Relaxed structures: Pm-3m ScRh3(100) on Fm-3m TiC(100)

5 cells of ScRh3(100) on 8 of TiC(100), with [02-1] along [001]; the film is strained by −0.6% and −0.6% in the plane and +0.7% along its normal. The learned potential PET-MAD placed the film on the substrate, for up to three pairs of terminations. DFT then relaxed up to 6 Å on each side of the interface, with the rest of the substrate held and the rest of the film rigid, and the same atoms of each slab alone.

The interface (48 C, 45 Rh, 15 Sc and 48 Ti atoms), relaxed in r2SCAN+rVV10:
156
Lattice="6.1178 6.1178 0 -6.1178 6.1178 0 0 0 35.84" pbc="T T F"
C -0.001 0 6.628
C -3.06 3.059 6.628
C -0.001 3.059 6.628
C 3.058 3.059 6.628
C -3.06 6.118 6.628
C -0.001 6.118 6.628
C 3.058 6.118 6.628
C -0.001 9.177 6.628
Ti -1.531 1.53 6.729
Ti 1.528 1.53 6.729
Ti -4.59 4.589 6.729
Ti -1.531 4.589 6.729
Ti 1.528 4.589 6.729
Ti 4.587 4.589 6.729
Ti -1.531 7.648 6.729
Ti 1.528 7.648 6.729
Ti -0.001 0.002 8.818
C 1.528 1.529 8.802
Ti -3.06 3.061 8.818
Ti -0.001 3.061 8.818
Ti 3.058 3.061 8.818
C -1.531 4.588 8.802
C 1.528 4.588 8.802
C 4.587 4.588 8.802
Ti -3.06 6.12 8.818
Ti -0.001 6.12 8.818
Ti 3.058 6.12 8.818
C -1.531 7.647 8.802
C 1.528 7.647 8.802
C 4.587 7.647 8.802
Ti -0.001 9.178 8.818
C 1.528 10.706 8.802
C 0 -0.001 10.955
Ti -1.53 1.532 10.963
Ti 1.528 1.532 10.963
C -3.059 3.058 10.955
C 0 3.058 10.955
C 3.059 3.058 10.955
Ti -4.589 4.591 10.963
Ti -1.53 4.591 10.963
Ti 1.528 4.591 10.963
Ti 4.587 4.591 10.963
C -3.059 6.117 10.955
C 0 6.117 10.955
C 3.058 6.117 10.955
Ti -1.53 7.65 10.963
Ti 1.528 7.649 10.963
C 0 9.176 10.955
C -1.528 1.532 13.131
C 1.529 1.531 13.136
Ti -3.06 3.061 13.116
Ti -0.009 3.066 13.102
Ti 3.065 3.069 13.103
C -4.591 4.591 13.131
C -1.53 4.59 13.119
C 1.53 4.588 13.131
C 4.588 4.589 13.119
Ti -3.051 6.112 13.103
Ti -0.001 6.118 13.116
Ti 3.059 6.119 13.116
Ti 6.111 6.11 13.102
C -1.532 7.647 13.131
C 1.529 7.648 13.124
Ti -0.001 9.178 13.116
Ti -1.524 1.531 15.25
Ti 1.529 1.531 15.164
Ti -4.59 4.595 15.25
Ti 1.529 4.584 15.25
Ti -1.536 7.648 15.25
C 0.007 0.02 15.299
C 0.018 3.052 15.299
Ti -1.53 4.59 15.251
Ti 4.588 4.589 15.251
C -3.078 6.127 15.299
C -0.003 6.126 15.269
C 3.052 6.116 15.269
Ti 1.529 7.648 15.252
C -3.068 9.159 15.298
C 0.006 9.18 15.27
C 3.061 9.171 15.27
Ti 3.007 6.07 17.349
Ti 3.105 9.127 17.35
Ti -0.007 3.175 17.377
C -1.53 4.59 17.395
C 4.588 4.59 17.395
Ti -3.053 6.006 17.378
Ti 6.003 6.112 17.378
Ti -0.049 6.171 17.35
Ti -2.946 9.185 17.377
Ti 0.051 9.225 17.351
C 1.529 7.647 17.509
C 1.53 4.594 17.601
C -1.526 7.648 17.602
C 4.584 7.65 17.603
C 1.528 10.704 17.604
C 1.53 1.533 18.374
Rh -1.529 4.594 19.442
Rh 4.588 4.593 19.442
Rh -0.316 1.925 19.454
Rh 1.92 3.382 19.453
Rh -4.98 5.807 19.454
Rh 1.093 5.787 19.499
Rh 3.398 7.219 19.495
Rh -2.741 7.261 19.453
Rh -0.338 8.096 19.506
Rh 1.97 9.523 19.503
Rh 1.529 1.536 21.449
Rh -2.146 2.794 21.476
Sc 0.265 3.982 21.485
Sc -3.324 5.208 21.486
Rh 2.788 5.21 21.475
Rh -0.913 6.394 21.476
Sc 5.2 6.389 21.485
Sc 1.529 7.652 21.508
Sc -2.143 8.917 21.486
Rh 0.27 10.095 21.476
Rh -0.304 2.145 23.413
Rh 2.138 3.369 23.413
Rh -1.53 4.594 23.439
Rh 4.589 4.594 23.439
Rh -5.199 5.82 23.413
Rh 0.928 5.807 23.421
Rh -2.755 7.044 23.413
Rh 3.375 7.051 23.421
Rh -0.317 8.255 23.421
Rh 2.131 9.499 23.421
Rh 1.53 1.535 25.375
Rh -2.141 2.759 25.375
Sc 0.304 3.984 25.358
Sc -3.366 5.207 25.358
Rh 2.753 5.206 25.375
Rh -0.918 6.43 25.375
Sc 5.199 6.431 25.358
Sc 1.528 7.654 25.358
Sc -2.143 8.878 25.358
Rh 0.306 10.1 25.375
Rh -0.304 2.146 27.313
Rh 2.141 3.368 27.314
Rh -1.53 4.592 27.314
Rh 4.59 4.593 27.313
Rh -5.2 5.815 27.314
Rh 0.919 5.817 27.313
Rh -2.752 7.041 27.313
Rh 3.365 7.039 27.314
Rh -0.306 8.262 27.314
Rh 2.143 9.488 27.313
Rh 1.533 1.535 29.215
Rh -2.137 2.759 29.215
Sc 0.307 3.982 29.237
Sc -3.364 5.206 29.237
Rh 2.757 5.206 29.215
Rh -0.914 6.429 29.215
Sc 5.201 6.429 29.237
Sc 1.53 7.653 29.237
Sc -2.14 8.877 29.237
Rh 0.31 10.1 29.215

The strained slab of Pm-3m ScRh3(100) alone (45 Rh and 15 Sc atoms), relaxed in r2SCAN+rVV10:
60
Lattice="6.1178 6.1178 0 -6.1178 6.1178 0 0 0 23.04" pbc="T T F"
Rh -0.306 2.153 6.697
Rh 2.141 3.376 6.697
Rh -1.53 4.6 6.697
Rh 4.588 4.6 6.697
Rh -5.2 5.823 6.697
Rh 0.918 5.824 6.697
Rh -2.753 7.047 6.697
Rh 3.365 7.047 6.697
Rh -0.306 8.271 6.697
Rh 2.141 9.494 6.697
Rh 1.529 1.541 8.607
Rh -2.141 2.765 8.607
Sc 0.306 3.988 8.569
Sc -3.365 5.212 8.569
Rh 2.753 5.212 8.607
Rh -0.918 6.435 8.607
Sc 5.2 6.436 8.569
Sc 1.529 7.659 8.569
Sc -2.142 8.883 8.569
Rh 0.306 10.106 8.607
Rh -0.306 2.153 10.519
Rh 2.141 3.377 10.519
Rh -1.53 4.6 10.519
Rh 4.588 4.6 10.519
Rh -5.2 5.824 10.519
Rh 0.918 5.824 10.519
Rh -2.753 7.047 10.519
Rh 3.364 7.047 10.519
Rh -0.306 8.271 10.519
Rh 2.141 9.494 10.519
Rh 1.529 1.541 12.472
Rh -2.141 2.765 12.472
Sc 0.304 3.99 12.455
Sc -3.366 5.213 12.455
Rh 2.753 5.212 12.472
Rh -0.918 6.435 12.472
Sc 5.198 6.437 12.455
Sc 1.528 7.66 12.455
Sc -2.143 8.884 12.455
Rh 0.306 10.106 12.472
Rh -0.305 2.152 14.411
Rh 2.141 3.374 14.411
Rh -1.53 4.597 14.411
Rh 4.59 4.599 14.411
Rh -5.2 5.821 14.411
Rh 0.919 5.823 14.411
Rh -2.752 7.046 14.411
Rh 3.365 7.045 14.411
Rh -0.306 8.268 14.411
Rh 2.143 9.493 14.411
Rh 1.533 1.541 16.312
Rh -2.138 2.764 16.312
Sc 0.307 3.988 16.335
Sc -3.364 5.212 16.335
Rh 2.757 5.211 16.312
Rh -0.914 6.435 16.312
Sc 5.201 6.435 16.335
Sc 1.53 7.659 16.335
Sc -2.14 8.882 16.335
Rh 0.31 10.106 16.312

The interface (48 C, 45 Rh, 15 Sc and 48 Ti atoms), relaxed in r2SCAN+rVV10:
156
Lattice="6.1178 6.1178 0 -6.1178 6.1178 0 0 0 35.84" pbc="T T F"
C -0.001 0 6.597
C -3.06 3.059 6.597
C -0.001 3.059 6.597
C 3.058 3.059 6.597
C -3.06 6.118 6.597
C -0.001 6.118 6.597
C 3.058 6.118 6.597
C -0.001 9.177 6.597
Ti -1.531 1.53 6.698
Ti 1.528 1.53 6.698
Ti -4.59 4.589 6.698
Ti -1.531 4.589 6.698
Ti 1.528 4.589 6.698
Ti 4.587 4.589 6.698
Ti -1.531 7.648 6.698
Ti 1.528 7.648 6.698
Ti -0.001 0.002 8.787
C 1.528 1.529 8.771
Ti -3.06 3.061 8.787
Ti -0.001 3.061 8.787
Ti 3.058 3.061 8.787
C -1.531 4.588 8.771
C 1.528 4.588 8.771
C 4.587 4.588 8.771
Ti -3.06 6.12 8.787
Ti -0.001 6.12 8.787
Ti 3.058 6.12 8.787
C -1.531 7.647 8.771
C 1.528 7.647 8.771
C 4.587 7.647 8.771
Ti -0.001 9.178 8.787
C 1.528 10.706 8.771
C 0 -0.001 10.924
Ti -1.53 1.532 10.932
Ti 1.528 1.532 10.932
C -3.059 3.058 10.924
C 0 3.058 10.924
C 3.059 3.058 10.924
Ti -4.589 4.591 10.932
Ti -1.53 4.591 10.932
Ti 1.528 4.591 10.932
Ti 4.587 4.591 10.932
C -3.059 6.117 10.924
C 0 6.117 10.924
C 3.058 6.117 10.924
Ti -1.53 7.65 10.932
Ti 1.528 7.649 10.932
C 0 9.176 10.924
C -1.53 1.531 13.107
C 1.53 1.529 13.104
Ti 0.005 3.063 13.068
Ti 3.055 3.065 13.068
C -4.589 4.59 13.104
C -1.532 4.588 13.104
C 1.529 4.589 13.09
C 4.59 4.591 13.104
Ti -6.109 6.112 13.069
Ti -3.066 6.109 13.069
Ti 0.003 6.113 13.068
Ti 3.053 6.116 13.068
C -1.53 7.648 13.107
C 1.528 7.65 13.104
Ti 0.006 9.187 13.069
Ti 3.049 9.184 13.069
Ti -1.53 1.53 15.144
Ti -1.53 7.648 15.144
Ti -4.589 4.589 15.23
Ti -1.524 4.58 15.209
Ti 1.529 4.589 15.199
Ti 4.582 4.599 15.209
Ti 1.52 7.642 15.209
Ti -4.579 7.654 15.209
C 0 3.041 15.256
C -3.045 3.055 15.275
C -3.054 6.133 15.275
C -0.019 6.119 15.256
C 3.059 6.138 15.256
C 6.103 6.123 15.275
C -3.04 9.177 15.256
C -0.005 9.163 15.275
Ti 0.073 3.047 17.326
Ti -3.041 3.117 17.307
Ti 3.072 3.133 17.326
Ti -0.013 6.046 17.326
Ti -3.116 6.137 17.307
Ti 2.986 6.132 17.326
Ti 0.057 9.159 17.307
Ti -0.018 12.179 17.307
C -4.588 4.589 17.447
C 1.529 4.589 17.381
C -1.525 4.571 17.599
C 4.584 4.608 17.599
C 1.511 7.644 17.599
C -4.57 7.652 17.598
C -1.529 1.531 18.065
C -1.529 7.648 18.065
Rh -1.092 3.311 19.516
Rh -4.588 4.59 19.49
Rh 4.152 5.869 19.516
Rh 0.251 7.212 19.516
Rh -3.309 8.085 19.516
Sc 1.53 4.59 19.672
Sc 0.373 1.052 19.759
Sc -2.008 5.746 19.759
Sc 2.687 8.128 19.759
Sc -1.05 9.551 19.759
Rh 0.944 2.768 21.542
Rh 3.351 4.003 21.542
Rh -0.291 5.176 21.542
Rh 2.116 6.411 21.542
Rh -1.529 1.531 21.577
Rh -2.785 3.962 21.604
Rh -3.96 6.392 21.604
Rh -1.529 7.649 21.577
Rh 0.903 8.905 21.604
Rh -0.273 11.335 21.604
Sc 0.307 0.936 23.513
Rh -0.925 3.372 23.531
Sc 1.53 4.59 23.512
Sc -2.124 5.813 23.513
Rh 3.985 5.808 23.531
Rh 0.312 7.045 23.531
Sc 2.753 8.244 23.513
Rh -3.37 8.252 23.531
Sc -0.934 9.485 23.513
Rh -4.588 4.59 23.571
Rh -1.53 1.53 25.476
Rh 0.919 2.755 25.475
Rh -2.751 3.979 25.475
Rh 3.365 3.977 25.476
Rh -0.306 5.201 25.476
Rh -3.977 6.424 25.476
Rh 2.143 6.426 25.475
Rh -1.528 7.65 25.475
Rh 0.917 8.871 25.476
Rh -0.304 11.32 25.475
Sc 0.307 0.923 27.406
Rh -0.916 3.368 27.431
Rh -4.587 4.592 27.431
Sc 1.531 4.594 27.406
Sc -2.14 5.818 27.406
Rh 3.978 5.815 27.431
Rh 0.307 7.039 27.431
Rh -3.364 8.262 27.431
Sc 2.754 8.265 27.406
Sc -0.916 9.488 27.406
Rh -1.528 1.528 29.274
Rh 0.921 2.756 29.275
Rh -2.749 3.98 29.275
Rh 3.366 3.975 29.274
Rh -0.305 5.199 29.274
Rh -3.975 6.423 29.274
Rh 2.145 6.427 29.275
Rh -1.526 7.65 29.275
Rh 0.919 8.87 29.274
Rh -0.302 11.321 29.275

The strained slab of Pm-3m ScRh3(100) alone (45 Rh and 15 Sc atoms), relaxed in r2SCAN+rVV10:
60
Lattice="6.1178 6.1178 0 -6.1178 6.1178 0 0 0 23.04" pbc="T T F"
Sc 0.306 0.918 6.666
Sc 1.529 4.589 6.666
Sc -2.142 5.813 6.667
Sc 2.752 8.259 6.667
Sc -0.918 9.483 6.666
Rh -0.917 3.365 6.788
Rh -4.589 4.589 6.787
Rh 3.976 5.812 6.787
Rh 0.306 7.036 6.787
Rh -3.365 8.26 6.787
Rh -1.53 1.53 8.64
Rh 0.918 2.753 8.64
Rh -2.753 3.977 8.64
Rh 3.365 3.977 8.64
Rh -0.306 5.201 8.64
Rh -3.977 6.424 8.64
Rh 2.141 6.424 8.64
Rh -1.53 7.648 8.64
Rh 0.917 8.871 8.64
Rh -0.306 11.318 8.64
Sc 0.306 0.918 10.579
Rh -0.918 3.365 10.615
Rh -4.588 4.589 10.615
Sc 1.529 4.589 10.579
Sc -2.142 5.813 10.579
Rh 3.976 5.812 10.615
Rh 0.306 7.036 10.615
Rh -3.365 8.259 10.615
Sc 2.753 8.26 10.579
Sc -0.918 9.483 10.579
Rh 0.918 2.754 12.535
Rh -2.752 3.978 12.535
Rh 3.364 3.976 12.536
Rh -0.307 5.2 12.536
Rh -3.978 6.423 12.536
Rh 2.142 6.425 12.535
Rh -1.529 7.649 12.535
Rh 4.587 7.647 12.536
Rh 0.917 8.87 12.536
Rh -0.305 11.319 12.535
Sc 0.306 0.922 14.466
Rh -0.917 3.367 14.491
Rh -4.588 4.591 14.491
Sc 1.53 4.593 14.466
Sc -2.141 5.817 14.466
Rh 3.977 5.814 14.491
Rh 0.306 7.038 14.491
Rh -3.365 8.261 14.491
Sc 2.753 8.264 14.466
Sc -0.917 9.487 14.466
Rh 0.92 2.755 16.334
Rh -2.75 3.979 16.334
Rh 3.365 3.974 16.334
Rh -0.305 5.198 16.334
Rh -3.976 6.422 16.334
Rh 2.144 6.426 16.334
Rh -1.527 7.649 16.334
Rh 4.589 7.645 16.334
Rh 0.918 8.869 16.334
Rh -0.303 11.32 16.334
